Relaxed structures: amorphous W73N27

A learned potential made each cell by melting and quenching, and DFT then relaxed it at 0 K.

A cell of the glass, with its volume free (N26W71), relaxed in r2SCAN:
97
Lattice="11.0378 0 0 0 11.0378 0 0 0 11.0378" pbc="T T T"
W 9.099 2.116 0.017
W 5.07 3.345 0.047
N 8.1 7.095 0.048
W 6.401 6.057 0.186
W 9.807 8.181 0.241
N 7.776 3.703 0.412
N 0.913 7.963 0.467
W 6.835 8.838 0.451
W 3.442 0.808 0.561
W 9.223 5.076 0.6
N 3.244 9.553 0.617
N 10.9 1.78 0.771
N 10.322 10.003 0.917
W 1.274 10.256 0.977
W 0.429 3.795 1.12
N 7.582 1.3 1.312
W 8.542 10.549 1.462
W 3.032 5.632 1.56
W 4.818 9.787 1.897
W 3.001 2.887 2.11
N 4.995 3.429 2.07
W 2.491 8.206 2.134
W 0.229 6.575 2.203
W 5.637 1.557 2.323
W 6.729 4.445 2.283
W 5.29 7.129 2.328
W 8.32 7.109 2.272
W 0.117 1.279 2.703
W 10.658 9.084 2.869
N 1.1 3.005 2.972
W 8.237 1.761 3.108
N 8.379 3.705 3.146
W 7.022 9.11 3.555
N 5.567 10.699 3.565
W 1.488 4.89 3.754
W 9.602 5.073 3.804
W 1.73 10.537 3.843
W 4.471 4.132 4.006
N 9.884 1.533 4.226
W 3.993 0.907 4.267
W 6.93 6.4 4.416
W 9.252 10.603 4.37
W 3.904 6.592 4.46
W 4.083 9.257 4.459
W 1.346 7.574 4.749
W 2.02 2.477 4.822
W 9.574 7.629 4.775
W 6.671 0.802 5.039
W 7.228 3.728 4.955
N 7.49 9.952 5.38
N 0.945 5.682 5.523
N 9.16 3.905 5.553
N 2.17 9.293 5.678
W 10.935 1.209 5.862
N 8.049 7.365 6.063
W 0.069 9.382 6.162
N 6.645 2.47 6.33
W 4.554 2.602 6.272
W 10.995 3.927 6.277
W 2.648 4.918 6.311
W 5.357 5.516 6.335
W 6.149 8.356 6.268
W 2.428 0.181 6.567
W 8.688 5.545 6.662
W 8.603 10.837 6.937
W 3.596 8.275 7.049
W 4.907 10.739 6.977
W 0.206 6.536 7.218
W 1.766 2.595 7.756
W 9.057 8.413 7.789
W 6.762 1.379 7.949
N 7.013 8.164 8.186
W 9.618 2.001 8.331
N 7.526 5.536 8.262
W 0.138 10.924 8.261
W 4.336 4.25 8.394
W 2.668 6.268 8.682
W 5.711 6.723 8.686
W 3.958 1.651 8.863
N 2.588 8.255 8.999
W 5.905 9.554 9.075
W 10.773 4.1 9.177
W 0.455 8.397 9.225
W 9.169 6.3 9.322
W 3.036 10.185 9.252
W 7.579 3.849 9.397
W 8.656 10.609 9.61
N 6.044 2.245 9.666
N 5.652 4.865 9.785
N 4.617 0.112 10.04
N 1.099 10.393 9.95
W 1.068 1.569 10.258
W 2.557 3.752 10.364
W 0.737 6.068 10.599
N 2.826 6.005 10.672
W 4.147 7.848 10.688
W 6.391 0.568 10.91

A cell of the glass, with its volume free (N28W75), relaxed in r2SCAN:
103
Lattice="11.2943 0 0 0 11.2943 0 0 0 11.2943" pbc="T T T"
N 1.951 2.296 0.084
W 3.316 6.111 0.157
W 5.397 1.205 0.323
W 9.457 3.582 0.277
W 5.799 7.963 0.255
W 6.786 3.887 0.358
N 7.396 0.905 0.645
W 0.63 10.544 0.748
W 7.946 6.227 0.798
N 4.032 8.88 0.895
N 8.951 10.243 0.927
W 9.79 8.392 0.963
W 1.126 7.533 1.193
W 9.496 0.971 1.28
W 2.792 0.781 1.416
N 5.227 2.981 1.454
W 10.74 5.501 1.663
W 0.513 2.687 1.925
W 5.232 10.188 1.938
W 4.987 5.061 1.974
N 0.091 9.105 2.077
N 11.166 0.525 2.189
W 7.095 2.087 2.354
W 2.12 5.193 2.516
W 3.815 7.669 2.464
W 6.682 7.926 2.828
N 3.461 10.722 2.774
N 2.071 1.857 3.006
N 6.854 9.823 3.081
W 9.433 3.268 3.189
W 1.741 9.487 3.158
N 3.576 4.131 3.436
W 8.942 6.3 3.4
W 7.007 4.591 3.552
W 6.555 0.241 4.004
W 0.353 1.066 4.106
W 5.032 2.878 4.104
W 11.234 5.004 4.109
N 5.126 7.502 4.214
W 1.589 7.212 4.41
N 9.702 1.63 4.52
W 3.949 0.005 4.607
W 4.225 5.693 4.6
N 8.291 7.826 4.577
N 1.823 10.995 4.65
W 1.944 3.119 4.707
W 7.807 2.363 5.078
W 6.776 6.604 5.196
N 3.453 1.775 5.437
W 10.292 7.405 5.464
W 0.463 9.748 5.506
W 9.366 0.114 5.834
N 3.002 7.002 5.845
N 9.799 9.432 5.792
N 4.289 9.801 5.789
W 10.635 2.776 5.998
W 8.873 4.775 6.16
W 6.177 10.458 6.331
N 2.418 4.248 6.442
W 6.083 4.235 6.388
W 4.769 7.939 6.383
W 1.679 0.81 6.454
W 5.254 1.753 6.548
W 7.968 8.614 6.502
W 0.573 5.254 6.597
N 1.736 10.082 7.11
W 1.501 7.949 7.245
N 6.797 0.733 7.418
W 3.465 5.666 7.441
W 8.053 2.328 7.65
W 3.681 10.158 7.719
W 6.527 6.535 7.84
W 10.255 9.378 7.858
W 9.949 6.614 7.955
W 10.457 0.97 8.051
W 1.577 3.192 8.073
N 5.163 4.86 8.153
N 4.228 1.998 8.279
W 8.052 10.736 8.475
N 1.33 1.249 8.627
W 10.38 3.78 8.768
W 6.038 8.916 8.801
W 5.612 0.387 9.051
W 1.247 5.911 9.124
W 1.334 10.483 9.138
W 8.046 4.725 9.23
W 3.549 7.813 9.203
W 5.672 3.111 9.251
N 2.497 4.151 9.619
W 8.331 7.935 9.624
W 3.161 1.257 9.811
W 0.199 8.256 9.988
W 8.205 1.752 10.226
W 5.613 5.691 10.208
W 9.931 10.586 10.34
W 0.061 1.755 10.464
W 10.195 6.049 10.54
N 2.021 7.396 10.582
W 4.089 10.081 10.592
N 2.303 10.86 10.985
W 7.195 10.312 11.092
W 1.029 4.224 11.15
W 3.722 3.492 11.253

A cell of the glass, with its volume free (N26W71), relaxed in r2SCAN:
97
Lattice="11.011 0 0 0 11.011 0 0 0 11.011" pbc="T T T"
W 10.811 0.207 0.092
W 8.012 7.397 0.24
W 2.317 9.542 0.186
W 8.348 1.808 0.35
W 7.951 10.187 0.303
W 1.856 6.832 0.484
N 6.543 0.865 0.565
W 10.648 8.579 0.697
N 9.528 6.436 1.165
N 10.033 1.887 1.406
W 5.858 5.375 1.437
W 4.699 8.047 1.499
W 9.617 4.266 1.593
W 6.107 2.54 1.802
W 3.455 3.42 1.84
N 6.723 7.342 1.814
N 2.63 1.37 2.14
W 3.736 10.629 2.097
W 0.699 2.134 2.378
N 7.334 4.068 2.393
W 1.071 4.783 2.384
W 6.641 0.033 2.504
N 1.168 6.746 2.534
W 9.818 10.923 2.488
W 1.9 8.65 2.694
N 10.208 8.775 2.681
W 3.528 6.188 2.804
W 8.172 8.781 2.758
N 5.183 9.533 2.954
W 8.641 2.307 3.196
W 10.147 6.534 3.2
W 1.868 0.094 3.835
W 4.108 1.768 3.768
W 6.115 7.065 3.781
W 5.487 4.313 3.914
N 8.195 6.907 3.96
W 8.094 4.881 4.1
W 2.664 4.043 4.307
W 3.84 8.726 4.523
W 10.851 9.288 4.57
W 10.735 3.887 4.668
W 1.453 6.722 4.763
W 6.237 9.734 4.832
W 8.434 10.955 4.793
W 6.495 1.931 4.904
W 10.744 1.224 4.952
N 10.501 7.368 5.118
W 4.203 5.968 5.444
W 8.247 8.177 5.59
W 2.094 2.023 5.845
N 8.942 4.49 5.816
W 4.221 0.223 5.934
W 1.637 10.003 6.317
W 8.711 2.431 6.383
W 4.54 3.191 6.423
W 1.849 4.755 6.628
N 3.603 9.374 6.614
N 7.291 6.59 6.656
W 5.78 7.862 6.711
N 0.667 0.729 6.862
W 6.963 4.567 6.854
W 9.905 10.477 6.914
W 6.879 0.097 7.13
N 6.308 2.065 7.093
W 2.766 7.572 7.065
W 11.003 7.45 7.154
N 3.452 1.523 7.273
W 10.142 4.93 7.311
N 9.242 8.576 7.357
W 11.008 2.524 7.717
W 4.326 5.52 8.017
W 8.438 6.815 8.271
W 3.745 10.575 8.561
W 2.898 2.825 8.711
N 5.457 7.142 8.658
W 1.011 0.242 8.915
W 1.719 5.747 8.937
W 9.053 0.947 9.009
W 5.837 3.139 8.962
N 7.743 10.353 8.987
W 1.195 8.61 9.151
W 8.82 3.792 9.288
W 6.439 8.855 9.269
W 9.495 9.11 9.351
N 4.414 1.21 9.64
N 7.517 2.233 9.565
W 6.512 5.695 9.758
W 3.782 7.787 9.799
W 10.416 6.369 10.077
N 10.136 4.338 10.624
W 3.865 4.949 10.552
N 2.909 3.153 10.806
W 5.086 10.668 10.831
W 2.633 1.141 10.924
N 5.769 3.968 10.894
W 1.084 4.071 10.943
N 5.037 6.564 11.001

A cell of the glass, with its volume free (N28W75), relaxed in r2SCAN:
103
Lattice="11.2106 0 0 0 11.2106 0 0 0 11.2106" pbc="T T T"
W 9.375 9.656 0.31
W 8.029 0.814 0.613
W 6.042 3.16 0.565
W 7.563 7.481 0.592
W 0.93 8.428 0.625
W 2.588 6.364 0.747
W 10.214 2.843 0.9
W 0 5.44 0.856
W 8.497 4.907 1.035
W 5.51 5.808 1.028
W 4.503 8.207 1.076
W 2.313 1.006 1.177
W 10.96 0.181 1.527
W 5.166 0.568 1.46
W 3.404 3.877 1.805
N 5.804 9.829 1.794
N 1.428 10.161 1.803
N 4.986 2.532 2.212
W 9.978 7.523 2.294
N 9.878 9.665 2.304
N 7.148 0.696 2.39
N 10.252 1.8 2.649
W 8.2 2.63 2.824
W 7.808 9.746 2.777
W 0.903 3.112 2.963
N 7.812 4.652 3.036
W 1.435 5.697 3.04
W 2.074 8.287 3.03
W 7.152 6.592 3.061
W 5.709 4.061 3.335
W 4.216 6.425 3.314
W 3.596 1.75 3.518
W 9.852 4.927 3.531
W 4.94 9.179 3.512
W 1.698 11.103 3.634
N 3.081 9.691 4.237
W 10.446 9.809 4.228
N 8.729 11.112 4.165
W 6.396 0.399 4.338
N 1.413 1.742 4.343
N 6.624 2.491 4.304
N 5.616 7.492 4.493
W 10.255 1.257 4.561
W 11.092 7.223 4.829
W 3.145 4.173 4.966
W 8.424 7.681 5.035
W 2.58 6.676 5.349
W 0.409 4.731 5.523
W 8.081 3.128 5.552
N 9.506 4.462 5.572
W 4.089 10.899 5.638
W 5.748 5.607 5.662
W 1.562 9.307 5.662
W 5.107 2.54 5.792
W 8.371 10.299 5.932
W 6.071 9.071 5.972
W 1.992 1.383 6.28
N 10.979 1.783 6.393
N 1.828 3.474 6.385
N 7.581 6.339 6.395
N 6.494 3.923 6.588
W 9.542 5.936 6.871
N 2.749 8.013 6.972
W 10.127 8.666 6.996
W 6.51 0.637 7.122
W 11.069 11.038 7.167
W 9.051 1.602 7.288
W 3.921 6.244 7.567
W 1.032 7.139 7.62
N 5.472 7.755 7.589
N 0.079 5.16 7.797
W 3.183 3.52 7.939
W 0.46 3.005 7.976
W 7.56 7.685 7.958
W 2.438 9.906 7.989
W 4.062 1.032 8.074
W 5.238 9.756 8.392
N 7.259 2.017 8.452
W 5.875 3.487 8.461
N 10.595 7.857 8.736
N 9.833 2.705 8.805
N 8.784 6.067 8.808
W 8.347 10.331 8.83
W 1.644 1.122 9.303
W 1.54 5.43 9.449
W 0.128 9.536 9.466
W 5.506 7.247 9.638
W 10.237 4.624 9.768
W 2.823 7.86 9.825
W 10.236 0.804 9.893
W 6.208 0.871 9.858
W 7.281 5.323 9.895
W 8.234 2.797 10.078
W 4.223 4.878 10.138
N 8.212 8.714 10.065
N 4.629 8.923 10.348
N 1.934 9.701 10.279
W 9.816 7.135 10.443
W 3.983 2.245 10.475
W 3.672 10.754 10.554
W 6.535 9.722 11.047
W 1.585 3.388 11.052
N 0.561 1.533 11.185

A cell of the glass, with its volume free (N26W71), relaxed in r2SCAN:
97
Lattice="11.0532 0 0 0 11.0532 0 0 0 11.0532" pbc="T T T"
W 2.828 6.387 0.337
N 0.387 1.16 0.431
N 3.656 0.035 0.523
N 4.899 6.701 0.486
W 2.608 9.284 0.741
N 0.127 3.817 0.908
N 5.394 4.167 0.972
N 8.619 9.756 0.964
W 0.307 7.491 1.12
W 10.557 10.539 1.307
W 9.811 2.24 1.358
W 2.043 0.731 1.538
W 3.631 3.194 1.588
W 7.336 4.085 1.736
W 4.948 8.263 1.801
W 1.639 4.897 1.933
W 9.794 4.999 1.981
W 6.9 9.998 2.026
W 8.672 7.904 2.069
W 4.733 0.625 2.203
W 7.296 1.518 2.247
W 4.748 5.616 2.309
N 9.523 0.675 2.632
N 10.396 8.387 2.832
W 2.584 7.447 2.964
W 0.913 9.546 3.274
N 5.838 7.006 3.377
W 0.286 1.211 3.679
N 6.785 4.369 3.761
W 0.028 6.562 3.758
W 2.932 1.906 3.881
W 0.239 3.8 3.938
W 7.734 6.235 3.871
W 5.352 2.93 3.97
W 3.658 10.012 3.988
W 8.6 3.284 4.116
W 2.925 4.937 4.182
N 7.54 1.584 4.268
W 6.659 8.727 4.273
W 8.984 11.013 4.443
W 6.1 0.33 4.719
W 9.535 8.418 4.851
W 4.825 6.715 5.145
N 4.735 8.748 5.102
N 2.773 6.887 5.368
W 1.684 0.064 5.64
W 1.26 8.374 5.633
W 9.522 5.115 5.823
W 6.62 4.629 5.879
W 10.258 2.022 6.039
W 1.612 2.93 5.972
W 1.259 5.607 6.156
W 4.074 3.866 6.291
W 7.532 7.327 6.421
N 9.233 0.297 6.482
W 4.254 1.203 6.501
N 6.538 1.064 6.63
W 7.669 10.075 6.829
N 9.142 8.642 6.874
W 5.178 9.198 7.007
W 7.804 2.732 7.123
W 10.695 10.066 7.222
W 10.268 7.023 7.383
W 3.051 7.465 7.45
W 5.441 6.198 7.827
W 2.619 10.015 7.831
W 10.489 3.964 7.997
W 1.249 1.475 8.073
N 4.477 10.884 8.056
N 4.105 4.602 8.224
W 7.977 5.504 8.301
W 5.738 3.481 8.54
W 2.177 4.889 8.478
W 6.38 0.713 8.628
W 9.413 1.153 8.554
N 0.2 5.85 8.741
N 1.184 3.27 8.985
N 10.803 9.257 9.05
N 8.904 7.158 9.154
W 6.993 8.217 9.182
N 2.711 6.73 9.296
W 3.586 0.838 9.701
W 1.33 8.195 9.76
N 7.125 10.104 9.771
W 8.15 3.362 9.913
W 4.509 7.858 9.858
W 0.692 10.88 9.9
N 9.399 1.946 10.436
W 9.463 8.769 10.44
N 3.683 2.627 10.542
W 6.103 5.427 10.528
W 0.048 5.392 10.632
W 8.071 0.449 10.868
W 1.624 2.826 10.927
W 5.392 10.194 10.88
W 5.838 2.418 11.023
W 8.595 6.196 11.006

A cell of the glass, with its volume free (N28W75), relaxed in r2SCAN:
103
Lattice="11.2513 0 0 0 11.2513 0 0 0 11.2513" pbc="T T T"
W 6.812 0.292 0.024
W 9.838 0.332 0.009
W 5.162 8.931 0.144
W 4.984 4.742 0.348
W 8.072 9.263 0.336
W 1.394 0.342 0.431
W 8.987 6.85 0.449
W 2.407 8.988 0.371
N 1.659 2.702 0.461
N 10.671 5.911 1.023
N 0.544 8.278 1.03
W 4.034 11.18 1.154
W 3.244 6.296 1.4
W 8.404 2.36 1.612
W 11.016 2.26 1.694
W 3.062 3.311 1.69
W 7.286 4.79 1.773
W 5.501 2.313 1.88
W 6.338 7.208 1.93
W 10.685 9.649 2.162
N 1.076 0.859 2.37
W 6.316 9.987 2.458
W 10.084 4.843 2.586
N 8.342 6.481 2.598
W 8.705 0.022 2.735
W 1.457 7.747 2.786
W 3.947 8.65 2.819
W 8.549 8.476 3.082
N 8.487 3.763 3.181
W 4.921 5.284 3.219
W 1.91 10.516 3.243
W 1.831 4.936 3.34
N 11.213 3.424 3.502
N 0.142 6.126 3.527
W 4.434 0.234 3.771
N 5.651 1.838 3.906
W 1.446 2.075 3.94
W 9.481 2.236 4.168
W 6.798 3.438 4.195
W 3.888 2.897 4.348
N 5.144 9.599 4.306
W 7.863 6.166 4.631
W 10.855 7.635 4.792
W 10.429 10.327 4.845
W 7.055 10.565 4.845
N 8.701 0.434 4.896
W 5.77 7.749 4.861
W 3.101 6.448 4.982
N 2.979 10.634 5.132
N 11.139 1.108 5.166
W 10.9 4.898 5.255
W 1.898 8.893 5.605
N 2.346 2.129 5.72
W 5.257 5.027 5.874
W 2.123 4.132 6.034
N 9.538 8.727 5.976
W 1.393 0.18 6.084
W 5.688 1.536 6.051
N 9.913 3.266 6.123
N 6.499 3.345 6.36
W 4.677 10.209 6.357
W 8.256 4.21 6.51
W 7.578 8.654 6.548
W 9.94 1.1 6.87
W 9.456 6.659 6.858
W 1.127 6.589 7.064
W 4.194 7.7 7.146
W 3.524 1.958 7.322
N 3.077 9.412 7.497
W 10.723 9.231 7.576
W 6.524 6.484 7.676
N 8.132 0.894 7.767
W 10.915 4.184 7.862
N 1.617 4.755 7.851
W 3.618 5.151 8
N 2.203 0.619 8.071
W 6.297 0.367 8.345
N 11.069 2.148 8.268
W 5.809 3.682 8.298
W 1.763 8.497 8.754
W 0.405 0.154 8.872
N 3.734 3.243 8.907
W 6.166 8.983 8.889
W 8.769 10.584 8.979
W 8.426 5.057 9.079
W 9.167 2.223 9.166
W 10.754 6.606 9.165
W 8.55 7.948 9.194
W 3.509 10.608 9.232
N 6.103 1.932 9.597
W 3.884 7.009 9.908
N 5.386 10.587 10.048
W 0.345 2.571 10.241
N 0.481 4.774 10.18
W 2.575 4.372 10.414
W 4.423 2.157 10.535
W 6.512 6.6 10.527
W 10.895 9.138 10.613
N 3.096 0.746 10.682
W 7.113 3.409 10.665
N 8.287 1.667 10.936
W 9.888 4.321 11.216
W 1.026 6.6 11.247
